Relaxed structures from a DFT study of imidazole adsorbed on amorphous HfO2 with 6.7 OH per nm²

They can include metastable forms and reference structures, such as a clean host or a free molecule. Learned potentials proposed many of the starting structures, and made any amorphous part.

A slab (C3H18Hf28N2O63), relaxed in r2SCAN+rVV10 with the first 49 atoms held:
114
Lattice="11.0452 0 0 -0.3012 10.8186 0 0 0 34" pbc="T T F"
H 3.936 6.808 5
O 4.146 7.473 5.655
H 0.503 1.544 6.021
H 2.618 3.776 6.006
O 1.034 0.885 6.479
O 1.971 3.436 6.627
H 6.892 8.544 6.691
O 1.544 9.102 6.869
O 9.528 8.735 7.066
Hf 3.057 7.979 7.209
H 4.377 10.627 7.22
O 2.018 6.307 7.3
O 4.565 9.685 7.311
O 6.901 8.257 7.61
Hf -0.088 9.996 7.559
O 10.165 4.413 7.75
Hf 2.333 1.742 7.914
O 4.261 1.958 7.916
Hf 1.026 4.792 7.981
H 6.879 6.044 7.958
O 9.872 0.572 8.287
O 6.962 5.309 8.578
O 7.571 2.533 8.751
Hf 8.725 8.243 8.782
O 1.72 0.124 8.932
Hf 5.617 9.168 9.042
O 1.548 3.061 9.13
Hf 8.717 4.309 9.109
O 3.958 7.954 9.117
Hf 5.618 2.347 9.356
O 9.403 6.454 9.389
O 10.53 9.066 9.431
O 5.564 0.263 9.567
Hf 8.797 1.012 9.78
O 7.66 9.826 9.836
O 0.983 5.385 9.872
O 5.046 4.194 9.951
O 6.887 7.56 9.973
O 9.74 2.813 10.215
Hf 6.206 5.764 10.69
O 1.466 8.172 10.661
Hf 0.733 10.249 10.7
Hf -0.152 6.857 10.828
Hf 0.517 3.438 10.92
O 7.726 4.499 10.956
O 4.279 2.079 11.061
O 6.846 1.814 11.203
Hf 3.387 7.977 11.179
O 5.192 9.052 11.168
O 9.994 0.153 11.226
O 0.997 1.486 11.347
O 4.169 6.11 11.327
Hf 5.186 0.302 11.644
O 10.302 5.034 11.598
O 2.802 10.161 11.551
Hf 4.019 4.004 11.749
O 9.397 8.084 11.792
Hf 7.364 8.72 11.774
O 2.084 3.864 12.178
O 6.715 6.892 12.474
Hf 7.474 3.117 12.611
O 5.752 4.223 12.616
O 6.675 10.464 12.565
O 0.459 9.891 12.72
O 0.392 6.862 12.919
Hf 10.786 1.055 12.966
O 8.85 1.696 13.169
O -0.083 3.148 13.249
O 3.024 8.104 13.247
O 4.382 0.228 13.51
Hf 10.217 5.138 13.584
Hf 10.151 8.563 13.734
Hf 2.247 10.08 13.739
O 8.267 4.703 13.778
H 5.795 4.83 13.948
O 7.946 8.745 13.862
O 3.198 5.185 14.037
O 1.553 1.222 14.094
O 6.57 1.893 14.147
Hf 1.856 3.321 14.172
Hf 7.959 0.176 14.254
O 9.658 10.481 14.338
O 3.876 2.852 14.394
Hf 7.413 6.687 14.376
Hf 1.931 6.804 14.377
O 9.455 6.815 14.634
O 0.741 5.058 14.831
O 5.889 5.262 14.87
O 0.99 8.608 14.866
Hf 4.936 1.287 15.108
O 3.123 10.612 15.695
O 6.137 10.608 15.668
Hf 4.18 4.639 15.815
H 6.037 9.666 15.906
N 8.894 1.562 16.038
O 6.614 7.609 15.966
H 7.549 3.236 16.102
O 2.954 6.441 16.182
H 10.762 0.56 16.307
O 2.271 3.646 16.31
C 8.517 2.846 16.374
C 10.145 1.43 16.452
H 1.667 4.381 16.493
H 6.031 7.092 16.541
H 2.585 10.518 16.484
O 5.001 2.762 16.662
N 10.581 2.565 17.031
C 9.559 3.485 16.982
H 3.178 6.905 16.991
H 0.498 2.74 17.292
H 9.674 4.491 17.348
H 5.392 2.763 17.537
O 4.91 5.498 17.507
H 5.64 5.16 18.028

A slab (C3H18Hf28N2O63), relaxed in r2SCAN+rVV10 with the first 49 atoms held:
114
Lattice="11.0452 0 0 -0.3012 10.8186 0 0 0 34" pbc="T T F"
H 3.936 6.808 5
O 4.146 7.473 5.655
H 0.503 1.544 6.021
H 2.618 3.776 6.006
O 1.034 0.885 6.479
O 1.971 3.436 6.627
H 6.892 8.544 6.691
O 1.544 9.102 6.869
O 9.528 8.735 7.066
Hf 3.057 7.979 7.209
H 4.377 10.627 7.22
O 2.018 6.307 7.3
O 4.565 9.685 7.311
O 6.901 8.257 7.61
Hf -0.088 9.996 7.559
O 10.165 4.413 7.75
Hf 2.333 1.742 7.914
O 4.261 1.958 7.916
Hf 1.026 4.792 7.981
H 6.879 6.044 7.958
O 9.872 0.572 8.287
O 6.962 5.309 8.578
O 7.571 2.533 8.751
Hf 8.725 8.243 8.782
O 1.72 0.124 8.932
Hf 5.617 9.168 9.042
O 1.548 3.061 9.13
Hf 8.717 4.309 9.109
O 3.958 7.954 9.117
Hf 5.618 2.347 9.356
O 9.403 6.454 9.389
O 10.53 9.066 9.431
O 5.564 0.263 9.567
Hf 8.797 1.012 9.78
O 7.66 9.826 9.836
O 0.983 5.385 9.872
O 5.046 4.194 9.951
O 6.887 7.56 9.973
O 9.74 2.813 10.215
Hf 6.206 5.764 10.69
O 1.466 8.172 10.661
Hf 0.733 10.249 10.7
Hf -0.152 6.857 10.828
Hf 0.517 3.438 10.92
O 7.726 4.499 10.956
O 4.279 2.079 11.061
O 6.846 1.814 11.203
Hf 3.387 7.977 11.179
O 5.192 9.052 11.168
O 9.989 0.153 11.229
O 0.993 1.485 11.344
O 4.171 6.111 11.329
O 2.797 10.163 11.549
Hf 5.187 0.301 11.642
O 10.297 5.035 11.594
Hf 4.024 3.999 11.766
O 9.398 8.085 11.799
Hf 7.368 8.721 11.772
O 2.083 3.875 12.175
O 6.723 6.894 12.475
Hf 7.483 3.12 12.597
O 5.77 4.244 12.607
O 6.679 10.465 12.558
O 0.452 9.891 12.722
O 0.392 6.862 12.92
Hf 10.783 1.055 12.968
O 8.85 1.697 13.166
O -0.084 3.149 13.24
O 3.018 8.107 13.248
O 4.392 0.195 13.509
Hf 10.229 5.141 13.578
Hf 10.15 8.575 13.742
Hf 2.242 10.079 13.741
O 8.285 4.691 13.804
H 5.815 4.833 13.936
O 7.947 8.75 13.868
O 3.204 5.211 14.024
O 1.561 1.221 14.076
O 6.561 1.9 14.123
Hf 7.954 0.181 14.25
Hf 1.853 3.308 14.167
O 3.891 2.868 14.31
Hf 7.423 6.691 14.375
Hf 1.926 6.805 14.377
O 9.656 10.496 14.356
O 9.462 6.817 14.638
O 0.741 5.045 14.836
O 5.907 5.259 14.865
O 0.985 8.612 14.867
Hf 4.92 1.305 15.078
O 6.118 10.623 15.655
O 3.1 10.653 15.698
Hf 4.176 4.664 15.79
H 7.464 3.269 15.926
H 6.003 9.687 15.899
N 8.79 1.594 16.032
O 6.65 7.582 15.992
O 2.957 6.452 16.178
C 8.372 2.819 16.293
O 2.333 3.605 16.266
H 2.501 10.668 16.447
H 10.59 0.555 16.559
C 10.018 1.462 16.648
O 5.018 2.784 16.623
H 1.667 4.242 16.552
H 6.05 7.07 16.555
H 3.176 6.913 16.991
N 9.279 3.473 17.05
C 10.337 2.625 17.285
H 9.22 4.441 17.321
O 4.899 5.505 17.502
H 5.219 2.746 17.559
H 0.153 2.915 17.86
H 5.623 5.132 18.008

A slab (C3H18Hf28N2O63), relaxed in r2SCAN+rVV10 with the first 49 atoms held:
114
Lattice="11.0452 0 0 -0.3012 10.8186 0 0 0 34" pbc="T T F"
H 3.936 6.808 5
O 4.146 7.473 5.655
H 0.503 1.544 6.021
H 2.618 3.776 6.006
O 1.034 0.885 6.479
O 1.971 3.436 6.627
H 6.892 8.544 6.691
O 1.544 9.102 6.869
O 9.528 8.735 7.066
Hf 3.057 7.979 7.209
H 4.377 10.627 7.22
O 2.018 6.307 7.3
O 4.565 9.685 7.311
O 6.901 8.257 7.61
Hf -0.088 9.996 7.559
O 10.165 4.413 7.75
Hf 2.333 1.742 7.914
O 4.261 1.958 7.916
Hf 1.026 4.792 7.981
H 6.879 6.044 7.958
O 9.872 0.572 8.287
O 6.962 5.309 8.578
O 7.571 2.533 8.751
Hf 8.725 8.243 8.782
O 1.72 0.124 8.932
Hf 5.617 9.168 9.042
O 1.548 3.061 9.13
Hf 8.717 4.309 9.109
O 3.958 7.954 9.117
Hf 5.618 2.347 9.356
O 9.403 6.454 9.389
O 10.53 9.066 9.431
O 5.564 0.263 9.567
Hf 8.797 1.012 9.78
O 7.66 9.826 9.836
O 0.983 5.385 9.872
O 5.046 4.194 9.951
O 6.887 7.56 9.973
O 9.74 2.813 10.215
Hf 6.206 5.764 10.69
O 1.466 8.172 10.661
Hf 0.733 10.249 10.7
Hf -0.152 6.857 10.828
Hf 0.517 3.438 10.92
O 7.726 4.499 10.956
O 4.279 2.079 11.061
O 6.846 1.814 11.203
Hf 3.387 7.977 11.179
O 5.192 9.052 11.168
O 9.995 0.154 11.226
O 0.998 1.488 11.346
O 4.17 6.111 11.331
O 2.795 10.166 11.549
Hf 5.19 0.3 11.643
O 10.295 5.036 11.592
Hf 4.026 3.993 11.769
O 9.398 8.089 11.8
Hf 7.368 8.718 11.773
O 2.081 3.896 12.176
O 6.726 6.893 12.475
Hf 7.481 3.123 12.596
O 5.771 4.255 12.608
O 6.684 10.464 12.556
O 0.452 9.892 12.722
O 0.392 6.862 12.914
Hf 10.784 1.056 12.967
O 8.85 1.7 13.158
O -0.081 3.148 13.233
O 3.018 8.109 13.246
O 4.4 0.178 13.511
Hf 10.229 5.138 13.576
Hf 10.149 8.58 13.743
Hf 2.243 10.082 13.74
O 8.284 4.692 13.808
H 5.799 4.855 13.93
O 7.944 8.748 13.875
O 3.203 5.219 14.05
O 1.558 1.22 14.08
O 6.556 1.9 14.107
Hf 7.954 0.188 14.248
Hf 1.855 3.31 14.163
O 3.884 2.864 14.268
Hf 7.436 6.686 14.376
Hf 1.92 6.806 14.362
O 9.654 10.5 14.358
O 9.473 6.817 14.631
O 0.74 5.046 14.833
O 5.893 5.282 14.86
O 0.987 8.612 14.868
Hf 4.913 1.318 15.07
O 6.119 10.642 15.659
O 3.095 10.668 15.701
Hf 4.181 4.678 15.804
H 5.998 9.713 15.917
N 8.781 1.627 16.013
H 7.371 3.238 15.97
O 6.715 7.549 16.035
O 2.952 6.484 16.189
C 8.303 2.822 16.314
O 2.338 3.611 16.26
H 2.473 10.745 16.429
H 10.636 0.668 16.497
H 1.659 4.241 16.534
C 10.02 1.543 16.615
O 5.012 2.793 16.586
H 6.186 6.974 16.606
H 3.054 7.072 16.938
N 9.179 3.499 17.084
C 10.282 2.701 17.286
H 9.055 4.445 17.406
H 5.346 2.93 17.475
O 5.002 5.295 17.553
H 0.083 3.016 17.87
H 4.701 5.931 18.201

A slab (C3H18Hf28N2O63), relaxed in r2SCAN+rVV10 with the first 49 atoms held:
114
Lattice="11.0452 0 0 -0.3012 10.8186 0 0 0 34" pbc="T T F"
H 3.936 6.808 5
O 4.146 7.473 5.655
H 0.503 1.544 6.021
H 2.618 3.776 6.006
O 1.034 0.885 6.479
O 1.971 3.436 6.627
H 6.892 8.544 6.691
O 1.544 9.102 6.869
O 9.528 8.735 7.066
Hf 3.057 7.979 7.209
H 4.377 10.627 7.22
O 2.018 6.307 7.3
O 4.565 9.685 7.311
O 6.901 8.257 7.61
Hf -0.088 9.996 7.559
O 10.165 4.413 7.75
Hf 2.333 1.742 7.914
O 4.261 1.958 7.916
Hf 1.026 4.792 7.981
H 6.879 6.044 7.958
O 9.872 0.572 8.287
O 6.962 5.309 8.578
O 7.571 2.533 8.751
Hf 8.725 8.243 8.782
O 1.72 0.124 8.932
Hf 5.617 9.168 9.042
O 1.548 3.061 9.13
Hf 8.717 4.309 9.109
O 3.958 7.954 9.117
Hf 5.618 2.347 9.356
O 9.403 6.454 9.389
O 10.53 9.066 9.431
O 5.564 0.263 9.567
Hf 8.797 1.012 9.78
O 7.66 9.826 9.836
O 0.983 5.385 9.872
O 5.046 4.194 9.951
O 6.887 7.56 9.973
O 9.74 2.813 10.215
Hf 6.206 5.764 10.69
O 1.466 8.172 10.661
Hf 0.733 10.249 10.7
Hf -0.152 6.857 10.828
Hf 0.517 3.438 10.92
O 7.726 4.499 10.956
O 4.279 2.079 11.061
O 6.846 1.814 11.203
Hf 3.387 7.977 11.179
O 5.192 9.052 11.168
O 9.969 0.164 11.256
O 0.99 1.484 11.347
O 4.171 6.115 11.334
Hf 5.16 0.3 11.638
O 10.291 5.039 11.588
O 2.793 10.18 11.551
Hf 7.386 8.695 11.748
Hf 4.029 3.986 11.784
O 9.413 8.09 11.805
O 2.078 3.916 12.153
O 6.736 6.894 12.465
O 6.699 10.458 12.494
Hf 7.487 3.134 12.598
O 5.789 4.27 12.59
O 0.452 9.909 12.734
O 0.403 6.858 12.924
Hf 10.789 1.065 12.988
O 8.864 1.73 13.242
O -0.067 3.163 13.224
O 3.015 8.117 13.251
O 4.441 0.139 13.527
Hf 10.233 5.15 13.569
O 8.291 4.717 13.784
Hf 10.163 8.602 13.763
Hf 2.257 10.095 13.76
H 5.792 4.909 13.873
O 7.944 8.761 13.851
O 3.19 5.218 14.033
Hf 7.91 0.151 14.146
O 1.558 1.236 14.085
O 6.564 1.877 14.069
O 3.892 2.853 14.135
Hf 1.869 3.334 14.14
Hf 7.446 6.7 14.379
Hf 1.932 6.814 14.385
O 9.626 10.528 14.398
O 9.49 6.833 14.638
O 5.875 5.351 14.797
O 0.735 5.038 14.868
O 0.991 8.631 14.869
Hf 4.913 1.388 15.06
O 3.115 10.731 15.704
O 6.22 10.738 15.7
Hf 4.227 4.71 15.796
H 6.094 9.828 16.019
O 6.767 7.543 16.052
O 2.441 3.517 16.218
O 2.952 6.471 16.188
H 10.48 4.679 16.403
H 10.77 2.154 16.485
O 5.154 2.896 16.508
H 2.52 10.795 16.455
H 6.154 7.048 16.62
C 9.846 2.669 16.697
H 1.809 4.047 16.715
N 9.745 4.04 16.698
H 6.068 3.041 16.892
C 8.6 2.212 17.029
C 8.466 4.357 17.005
H 3.156 6.939 17
H 8.113 5.378 17.069
H 8.269 1.195 17.173
N 7.745 3.275 17.216
O 4.961 5.579 17.467
H 5.535 5.068 18.045
